Relaxed structures from a DFT study of these cases:
- the reaction O-H* + MoO2Cl2 → O-MoO2Cl* + HCl at a full inhibitor layer of ethanol (bound by EtOH + OH* → C2H5O* + H2O; 3.4 per nm²), less one molecule per cell, on amorphous SiO2 with 4.1 OH per nm²
- MoO2Cl2 adsorbed on a full inhibitor layer of ethanol (bound by EtOH + OH* → C2H5O* + H2O; 3.4 per nm²), less one molecule per cell, on amorphous SiO2 with 4.1 OH per nm²
- the reaction [C2H5O]* + MoO2Cl2 → Cl* + [C2H5O]MoO2Cl at a full inhibitor layer of ethanol (bound by EtOH + OH* → C2H5O* + H2O; 3.4 per nm²), less one molecule per cell, on amorphous SiO2 with 4.1 OH per nm²
- the reaction O-H* + MoO2Cl2 → O-MoO2Cl* + HCl at a full inhibitor layer of ethanol (bound by EtOH + OH* → C2H5O* + H2O; 3.4 per nm²) on amorphous SiO2 with 4.1 OH per nm²
- the reaction [C2H5O]* + MoO2Cl2 → Cl* + [C2H5O]MoO2Cl at a full inhibitor layer of ethanol (bound by EtOH + OH* → C2H5O* + H2O; 3.4 per nm²) on amorphous SiO2 with 4.1 OH per nm²
- MoO2Cl2 adsorbed on a full inhibitor layer of ethanol (bound by EtOH + OH* → C2H5O* + H2O; 3.4 per nm²) on amorphous SiO2 with 4.1 OH per nm²

They can include metastable forms and reference structures, such as a clean host or a free molecule. Learned potentials proposed many of the starting structures, and made any amorphous part.

A slab (C8Cl2H28MoO62Si29), relaxed in r2SCAN+rVV10 with the first 34 atoms held:
130
Lattice="12.0481 0 0 -0.1842 12.0409 0 0 0 27.5" pbc="T T F"
H 6.495 8.504 6
H 1.397 2.37 6.221
H 5.891 4.253 6.189
H 11.44 11.547 6.235
O 0.269 11.591 6.618
O 0.771 2.226 6.933
O 8.161 3.645 7.092
H 10.633 4.226 7.212
Si 6.606 3.958 7.436
Si 6.571 8.685 7.449
Si 0.771 0.764 7.654
O 7.192 10.182 7.743
H 2.94 4.14 7.884
Si 9.444 3.98 8.027
O 5.941 2.668 8.148
O 7.549 7.546 8.092
O 5.076 8.57 8.086
O 2.237 0.405 8.21
O 6.488 5.182 8.481
O 9.145 0.083 8.704
O 11.695 0.874 8.784
O 9.067 5.368 8.81
O 3.884 10.753 8.875
O 9.703 2.679 8.951
Si 7.654 6.183 8.968
Si 7.948 10.878 9
Si 3.326 0.06 9.347
Si 10.2 1.178 9.301
Si 4.285 9.267 9.312
O 8.806 9.659 9.647
O 2.968 8.441 9.835
O 6.863 11.426 10.101
O 5.329 9.28 10.562
O 2.308 11.819 10.685
Si 3.013 4.299 9.33
O 3.035 5.895 9.46
O 4.47 1.161 9.658
Si 5.357 2.513 9.658
O 4.376 3.74 9.992
O 1.797 3.612 10.154
O 7.31 6.448 10.522
Si 2.86 7.022 10.57
O 6.536 2.621 10.77
O 10.339 1.097 10.903
Si 9.19 9.464 11.218
O 1.411 6.793 11.261
O 10.674 9.998 11.491
O 11.724 3.28 11.552
O 4.13 7.042 11.592
Si 1.291 3.322 11.669
O 9.01 7.949 11.736
Si 7.112 11.484 11.713
O 9.035 3.177 11.75
Si 10.446 2.366 11.918
Si 4.979 8.403 11.923
Si 7.599 2.447 11.974
Si 7.672 7.061 11.966
Si 1.987 0.294 12.126
O 7.934 0.871 12.068
O 8.171 10.35 12.092
O 1.952 1.928 12.212
O 0.301 11.822 12.329
O 6.415 7.955 12.511
O 1.685 4.586 12.644
Si 1.162 6.134 12.723
O 5.874 11.3 12.748
Si 11.394 10.62 12.794
O 4.011 9.258 12.897
O 7.951 5.91 13.052
O 11.692 6.171 13.296
O 2.717 11.607 13.256
O 10.72 1.829 13.405
O 0.224 9.385 13.365
O 7.05 2.833 13.452
O 1.922 7.194 13.714
O 10.344 11.273 13.856
H 5.177 5.736 13.992
Si 3.351 10.288 13.963
Si 1.125 8.48 14.357
Si 5.923 11.351 14.389
Si 10.244 0.724 14.484
Si 8.536 5.625 14.536
O 9.228 4.16 14.605
O 8.707 1.087 14.838
Si 7.351 1.968 14.806
O 6.156 0.855 14.891
Si 11.264 6.493 14.858
O 9.674 6.751 14.874
H 4.256 6.912 14.939
H 6.667 7.545 14.923
O 2.273 9.487 14.89
O 7.151 10.471 14.939
C 5.026 6.139 14.995
O 4.514 10.793 14.951
H 10.015 4.133 15.175
H 0.527 11.917 15.193
H 1.178 4.066 15.442
O 0.069 7.789 15.389
H 4.616 1.641 15.511
C 6.304 6.722 15.545
H 4.662 5.335 15.637
O 7.327 5.693 15.63
O 11.533 5.198 15.789
O 11.049 0.865 15.871
C 0.383 0.512 16.025
H 0.973 1.429 15.983
Cl 3.629 2.366 15.953
H 9.534 10.045 16.043
O 7.156 2.887 16.112
C 0.75 4.68 16.242
H 8.572 8.575 16.218
H 1.432 5.516 16.433
C 7.437 10.403 16.354
H 6.167 7.103 16.557
C 8.691 9.598 16.573
H 7.56 11.42 16.742
H 6.582 9.946 16.863
H 11.847 3.07 17.296
H -0.157 10.895 17.349
C 0.398 11.835 17.336
C 0.513 3.871 17.492
H 1.457 11.615 17.481
Mo 7.568 3.872 17.647
O 9.095 4.579 17.594
H 8.927 9.569 17.639
H 1.45 3.43 17.837
H 0.234 0.413 18.165
H 0.108 4.501 18.284
Cl 5.992 5.269 18.511
O 7.692 2.7 18.842

A slab (C8ClH27MoO62Si29), relaxed in r2SCAN+rVV10 with the first 34 atoms held:
128
Lattice="12.0481 0 0 -0.1842 12.0409 0 0 0 27.5" pbc="T T F"
H 6.495 8.504 6
H 1.397 2.37 6.221
H 5.891 4.253 6.189
H 11.44 11.547 6.235
O 0.269 11.591 6.618
O 0.771 2.226 6.933
O 8.161 3.645 7.092
H 10.633 4.226 7.212
Si 6.606 3.958 7.436
Si 6.571 8.685 7.449
Si 0.771 0.764 7.654
O 7.192 10.182 7.743
H 2.94 4.14 7.884
Si 9.444 3.98 8.027
O 5.941 2.668 8.148
O 7.549 7.546 8.092
O 5.076 8.57 8.086
O 2.237 0.405 8.21
O 6.488 5.182 8.481
O 9.145 0.083 8.704
O 11.695 0.874 8.784
O 9.067 5.368 8.81
O 3.884 10.753 8.875
O 9.703 2.679 8.951
Si 7.654 6.183 8.968
Si 7.948 10.878 9
Si 3.326 0.06 9.347
Si 10.2 1.178 9.301
Si 4.285 9.267 9.312
O 8.806 9.659 9.647
O 2.968 8.441 9.835
O 6.863 11.426 10.101
O 5.329 9.28 10.562
O 2.308 11.819 10.685
Si 3.015 4.298 9.329
O 3.032 5.894 9.46
O 4.469 1.162 9.659
Si 5.359 2.512 9.659
O 4.378 3.741 9.991
O 1.8 3.608 10.153
O 7.309 6.448 10.522
Si 2.86 7.022 10.569
O 6.535 2.617 10.775
O 10.338 1.097 10.903
Si 9.187 9.465 11.218
O 1.41 6.792 11.26
O 11.722 3.283 11.543
O 10.67 10 11.493
O 4.13 7.039 11.59
O 9.031 3.176 11.747
Si 1.288 3.321 11.665
O 9.008 7.949 11.736
Si 7.106 11.482 11.716
Si 10.443 2.369 11.914
Si 4.976 8.404 11.922
Si 7.598 2.444 11.982
Si 7.669 7.063 11.966
Si 1.986 0.292 12.125
O 7.932 0.867 12.075
O 8.168 10.349 12.092
O 1.948 1.928 12.215
O 0.299 11.823 12.326
O 6.411 7.954 12.512
O 1.683 4.585 12.643
Si 1.16 6.135 12.722
O 5.868 11.292 12.746
Si 11.389 10.625 12.795
O 3.997 9.256 12.887
O 7.949 5.914 13.054
O 11.691 6.168 13.298
O 2.711 11.608 13.259
O 10.725 1.838 13.401
O 0.219 9.389 13.366
O 7.057 2.834 13.46
O 1.921 7.194 13.712
O 10.343 11.284 13.858
H 5.157 5.813 14.034
Si 3.352 10.287 13.961
Si 1.124 8.483 14.355
Si 5.921 11.354 14.392
Si 10.253 0.738 14.487
Si 8.537 5.631 14.536
O 9.233 4.169 14.601
Si 7.341 1.957 14.813
O 6.172 0.843 14.89
O 8.728 1.115 14.867
Si 11.263 6.498 14.858
O 9.674 6.758 14.875
O 2.271 9.488 14.888
O 7.147 10.456 14.932
O 4.516 10.776 14.949
C 5.034 6.21 15.044
H 4.282 7.002 15.009
H 6.705 7.575 14.954
H 0.536 11.896 15.132
H 10.01 4.138 15.184
H 1.169 4.078 15.389
O 0.069 7.793 15.388
O 7.333 5.7 15.634
C 6.336 6.754 15.576
H 4.662 5.411 15.687
O 11.536 5.207 15.795
O 11.099 0.879 15.854
C 0.412 0.453 15.997
H 1.044 1.346 16.016
H 9.539 10.1 16.043
O 7.148 2.896 16.113
C 0.762 4.682 16.208
H 8.624 8.601 16.198
C 7.431 10.39 16.346
H 1.45 5.514 16.393
H 6.226 7.13 16.593
C 8.709 9.623 16.565
H 7.52 11.407 16.743
H 6.589 9.903 16.85
H 11.82 10.787 17.223
H 11.89 3.055 17.264
C 0.383 11.69 17.265
H 1.426 11.395 17.395
C 0.56 3.855 17.453
Mo 7.594 3.855 17.648
O 9.121 4.564 17.581
H 8.94 9.591 17.632
H 1.508 3.411 17.764
H 0.257 0.237 18.129
H 0.178 4.472 18.265
Cl 6.011 5.241 18.523
O 7.731 2.675 18.834

A slab (C8H28O60Si29), relaxed in r2SCAN+rVV10 with the first 34 atoms held:
125
Lattice="12.0481 0 0 -0.1842 12.0409 0 0 0 25" pbc="T T F"
H 6.495 8.504 6
H 1.397 2.37 6.221
H 5.891 4.253 6.189
H 11.44 11.547 6.235
O 0.269 11.591 6.618
O 0.771 2.226 6.933
O 8.161 3.645 7.092
H 10.633 4.226 7.212
Si 6.606 3.958 7.436
Si 6.571 8.685 7.449
Si 0.771 0.764 7.654
O 7.192 10.182 7.744
H 2.94 4.14 7.884
Si 9.444 3.98 8.027
O 5.941 2.668 8.148
O 7.549 7.546 8.092
O 5.076 8.57 8.086
O 2.237 0.405 8.21
O 6.488 5.182 8.481
O 9.145 0.083 8.704
O 11.695 0.874 8.784
O 9.067 5.368 8.81
O 3.884 10.753 8.875
O 9.703 2.679 8.951
Si 7.654 6.183 8.968
Si 7.948 10.878 9.001
Si 3.326 0.06 9.347
Si 10.2 1.178 9.301
Si 4.285 9.267 9.312
O 8.806 9.659 9.647
O 2.968 8.441 9.835
O 6.863 11.426 10.101
O 5.329 9.28 10.562
O 2.308 11.819 10.685
Si 3.008 4.29 9.33
O 2.989 5.885 9.469
O 4.466 1.167 9.659
Si 5.361 2.516 9.661
O 4.38 3.749 9.988
O 1.802 3.577 10.148
O 7.304 6.458 10.516
Si 2.843 7.023 10.572
O 6.541 2.626 10.769
O 10.344 1.091 10.904
Si 9.188 9.48 11.22
O 1.395 6.818 11.282
O 10.67 10.015 11.506
O 11.729 3.273 11.552
O 4.128 7.025 11.577
Si 1.294 3.308 11.665
O 9.008 7.963 11.738
Si 7.095 11.49 11.717
O 9.04 3.169 11.753
Si 10.449 2.358 11.925
Si 4.969 8.391 11.909
Si 7.597 2.452 11.987
Si 7.674 7.07 11.953
Si 2.01 0.286 12.14
O 7.924 0.873 12.069
O 8.158 10.35 12.097
O 1.961 1.923 12.228
O 0.328 11.809 12.367
O 6.402 7.938 12.511
O 1.693 4.591 12.62
Si 1.156 6.133 12.734
O 5.855 11.292 12.741
Si 11.388 10.629 12.816
O 3.987 9.232 12.875
O 7.975 5.917 13.026
O 11.695 6.143 13.341
O 2.757 11.608 13.265
O 10.746 1.821 13.407
O 7.046 2.868 13.448
O 0.197 9.376 13.392
H 5.367 5.089 13.72
O 1.92 7.185 13.732
O 10.328 11.283 13.868
Si 3.387 10.276 13.961
Si 1.131 8.484 14.366
Si 5.957 11.383 14.398
Si 10.216 0.742 14.495
Si 8.548 5.629 14.508
O 9.274 4.182 14.58
H 7.262 8.687 14.569
C 5.037 5.286 14.74
H 4.062 5.778 14.691
O 8.705 1.174 14.821
Si 7.306 2.004 14.833
O 6.139 0.877 14.855
Si 11.264 6.499 14.894
O 9.668 6.764 14.894
H 8.833 9.415 14.888
O 2.284 9.493 14.883
O 4.587 10.702 14.939
H 1.77 3.961 15.007
H 6.077 7.156 14.958
O 7.274 10.708 14.996
H 10.055 4.122 15.15
C 7.788 9.4 15.207
H 4.924 4.332 15.257
H 0.56 11.909 15.314
O 0.083 7.79 15.411
C 6.005 6.193 15.465
O 7.324 5.612 15.574
H 0.641 2.881 15.84
O 11.05 0.867 15.875
O 11.517 5.234 15.874
C 1.347 3.702 15.978
O 7.097 2.899 16.146
H 7.25 3.855 16.077
C 0.156 0.094 16.213
H 11.016 10.227 16.306
H 5.682 6.377 16.491
H 2.16 3.358 16.62
C 0.65 4.88 16.616
H 1.308 5.751 16.683
C 7.673 9.029 16.668
H 0.78 0.727 16.849
H 8.099 8.039 16.839
C 11.632 10.867 16.939
H 6.628 9.023 16.983
H 0.478 10.308 17.225
H 8.211 9.753 17.282
H 0.312 4.634 17.624
H 11.068 11.107 17.84

A slab (C8Cl2H28MoO62Si29), relaxed in r2SCAN+rVV10 with the first 34 atoms held:
130
Lattice="12.0481 0 0 -0.1842 12.0409 0 0 0 27.5" pbc="T T F"
H 6.495 8.504 6
H 1.397 2.37 6.221
H 5.891 4.253 6.189
H 11.44 11.547 6.235
O 0.269 11.591 6.618
O 0.771 2.226 6.933
O 8.161 3.645 7.092
H 10.633 4.226 7.212
Si 6.606 3.958 7.436
Si 6.571 8.685 7.449
Si 0.771 0.764 7.654
O 7.192 10.182 7.743
H 2.94 4.14 7.884
Si 9.444 3.98 8.027
O 5.941 2.668 8.148
O 7.549 7.546 8.092
O 5.076 8.57 8.086
O 2.237 0.405 8.21
O 6.488 5.182 8.481
O 9.145 0.083 8.704
O 11.695 0.874 8.784
O 9.067 5.368 8.81
O 3.884 10.753 8.875
O 9.703 2.679 8.951
Si 7.654 6.183 8.968
Si 7.948 10.878 9
Si 3.326 0.06 9.347
Si 10.2 1.178 9.301
Si 4.285 9.267 9.312
O 8.806 9.659 9.647
O 2.968 8.441 9.835
O 6.863 11.426 10.101
O 5.329 9.28 10.562
O 2.308 11.819 10.685
Si 3.014 4.297 9.33
O 2.997 5.892 9.47
O 4.462 1.169 9.654
Si 5.36 2.514 9.664
O 4.387 3.754 9.986
O 1.81 3.59 10.154
O 7.304 6.456 10.514
Si 2.844 7.025 10.578
O 6.519 2.604 10.798
O 10.346 1.093 10.897
Si 9.186 9.483 11.223
O 1.397 6.809 11.287
O 11.723 3.292 11.526
O 10.656 10.036 11.537
O 4.129 7.032 11.582
O 9.023 3.189 11.688
Si 1.289 3.317 11.666
O 9.019 7.961 11.725
Si 7.093 11.489 11.72
Si 10.432 2.39 11.874
Si 7.685 7.068 11.947
Si 4.976 8.395 11.915
Si 7.607 2.441 11.99
Si 2.003 0.287 12.14
O 7.949 0.863 12.079
O 8.144 10.339 12.098
O 1.948 1.925 12.22
O 0.317 11.818 12.37
O 6.412 7.934 12.506
O 1.672 4.589 12.639
Si 1.146 6.135 12.743
O 5.85 11.311 12.74
Si 11.391 10.637 12.843
O 4.005 9.235 12.893
O 8.008 5.91 13.007
O 11.682 6.165 13.346
O 2.75 11.603 13.256
O 10.678 1.855 13.359
O 0.194 9.38 13.41
O 7.142 2.85 13.48
H 5.525 5.025 13.475
O 1.914 7.191 13.735
O 10.351 11.301 13.923
Si 3.387 10.284 13.968
H 4.118 5.629 14.348
Si 1.133 8.487 14.38
Si 5.962 11.38 14.402
Si 10.273 0.781 14.478
C 5.101 5.169 14.469
Si 8.555 5.621 14.499
H 7.429 8.656 14.505
O 9.303 4.186 14.583
O 6.207 0.873 14.845
Si 7.37 1.995 14.876
H 4.977 4.193 14.94
Si 11.257 6.506 14.904
O 9.658 6.769 14.91
H 6.019 7.077 14.85
O 2.291 9.491 14.889
O 4.578 10.738 14.944
O 8.791 1.158 14.973
O 7.27 10.657 14.962
H 10.087 4.147 15.154
C 5.953 6.09 15.31
C 7.665 9.342 15.323
O 0.081 7.794 15.43
H 8.752 9.372 15.422
H 1.618 3.675 15.528
O 7.294 5.586 15.524
H 2.203 5.348 15.593
O 11.512 5.218 15.853
Cl 11.652 1.114 15.955
H 7.257 3.869 16.078
O 7.136 2.908 16.167
C 1.777 4.534 16.182
H 5.528 6.212 16.308
H 5.926 8.883 16.521
C 7.013 8.902 16.615
H 11.196 10.173 16.654
C 0.484 4.959 16.835
H 2.505 4.256 16.947
H 7.359 7.903 16.885
O 9.501 11.095 17.276
H 0.622 5.857 17.442
H 7.263 9.586 17.424
H 0.085 4.168 17.472
H 9.676 8.388 17.481
C 10.659 10.302 17.598
O 7.08 0.167 17.807
C 10.264 8.971 18.19
H 11.303 10.867 18.28
Mo 8.661 0.133 18.388
H 11.168 8.408 18.432
Cl 9.511 2.23 18.597
H 9.688 9.106 19.107
O 8.462 11.461 19.917

A slab (C6ClH23O59Si29), relaxed in r2SCAN+rVV10 with the first 34 atoms held:
118
Lattice="12.0481 0 0 -0.1842 12.0409 0 0 0 27.5" pbc="T T F"
H 6.495 8.504 6
H 1.397 2.37 6.221
H 5.891 4.253 6.189
H 11.44 11.547 6.235
O 0.269 11.591 6.618
O 0.771 2.226 6.933
O 8.161 3.645 7.092
H 10.633 4.226 7.212
Si 6.606 3.958 7.436
Si 6.571 8.685 7.449
Si 0.771 0.764 7.654
O 7.192 10.182 7.743
H 2.94 4.14 7.884
Si 9.444 3.98 8.027
O 5.941 2.668 8.148
O 7.549 7.546 8.092
O 5.076 8.57 8.086
O 2.237 0.405 8.21
O 6.488 5.182 8.481
O 9.145 0.083 8.704
O 11.695 0.874 8.784
O 9.067 5.368 8.81
O 3.884 10.753 8.875
O 9.703 2.679 8.951
Si 7.654 6.183 8.968
Si 7.948 10.878 9
Si 3.326 0.06 9.347
Si 10.2 1.178 9.301
Si 4.285 9.267 9.312
O 8.806 9.659 9.647
O 2.968 8.441 9.835
O 6.863 11.426 10.101
O 5.329 9.28 10.562
O 2.308 11.819 10.685
Si 3.013 4.294 9.33
O 2.999 5.89 9.464
O 4.465 1.167 9.658
Si 5.36 2.515 9.66
O 4.384 3.751 9.988
O 1.809 3.587 10.155
O 7.304 6.458 10.514
Si 2.846 7.022 10.572
O 6.538 2.619 10.771
O 10.348 1.096 10.903
Si 9.189 9.483 11.221
O 1.399 6.804 11.279
O 11.731 3.286 11.544
O 10.665 10.028 11.521
O 4.13 7.026 11.577
O 9.036 3.178 11.738
Si 1.299 3.312 11.67
O 9.015 7.965 11.731
Si 7.095 11.49 11.717
Si 10.448 2.376 11.904
Si 7.681 7.071 11.949
Si 4.974 8.39 11.911
Si 7.6 2.448 11.983
Si 2.011 0.283 12.143
O 7.937 0.871 12.069
O 8.152 10.347 12.097
O 1.956 1.92 12.225
O 0.33 11.805 12.383
O 6.409 7.937 12.511
O 1.691 4.586 12.637
Si 1.156 6.13 12.738
O 5.853 11.304 12.739
Si 11.389 10.629 12.834
O 3.998 9.23 12.881
O 7.996 5.915 13.014
O 11.695 6.143 13.345
O 2.766 11.606 13.259
O 10.735 1.842 13.392
O 7.063 2.862 13.449
O 0.175 9.369 13.419
H 5.5 5.15 13.551
O 1.919 7.193 13.725
O 10.322 11.296 13.883
Si 3.387 10.274 13.963
H 4.127 5.807 14.439
Si 1.128 8.481 14.38
Si 5.955 11.381 14.397
Si 10.213 0.76 14.464
C 5.09 5.305 14.549
Si 8.557 5.628 14.501
H 7.406 8.69 14.539
O 9.28 4.18 14.58
O 8.712 1.164 14.84
Si 7.307 2.004 14.837
O 6.147 0.874 14.858
Si 11.268 6.491 14.901
O 9.671 6.765 14.897
O 2.285 9.491 14.881
O 4.589 10.703 14.941
H 4.928 4.33 15.011
H 6.086 7.169 14.952
O 7.279 10.702 14.974
H 10.073 4.131 15.136
H 8.855 9.45 15.189
C 7.768 9.403 15.283
C 5.995 6.174 15.39
O 0.096 7.77 15.431
H 1.504 3.5 15.533
H 2.185 5.136 15.47
O 7.317 5.607 15.55
O 11.509 5.2 15.852
Cl 11.36 0.958 16.141
O 7.102 2.905 16.144
H 7.246 3.863 16.068
C 1.74 4.386 16.125
H 5.603 6.288 16.402
C 7.365 9.006 16.685
C 0.505 4.924 16.803
H 6.278 8.971 16.779
H 2.487 4.11 16.873
H 7.769 8.021 16.927
H 0.722 5.84 17.36
H 7.748 9.728 17.406
H 0.086 4.193 17.495

A molecule (C2ClH5MoO3), relaxed in r2SCAN+rVV10:
12
C2ClH5MoO3
C 0.398 -1.497 -0.821
C 1.058 -0.228 -0.339
O 0.13 0.868 -0.394
H -0.433 -1.768 -0.169
H 1.121 -2.314 -0.81
H 0.027 -1.375 -1.838
H 1.43 -0.335 0.684
H 1.893 0.061 -0.981
Mo -1.155 1.419 0.818
O -1.475 0.149 1.881
O -2.574 1.796 -0.01
Cl -0.42 3.224 1.978
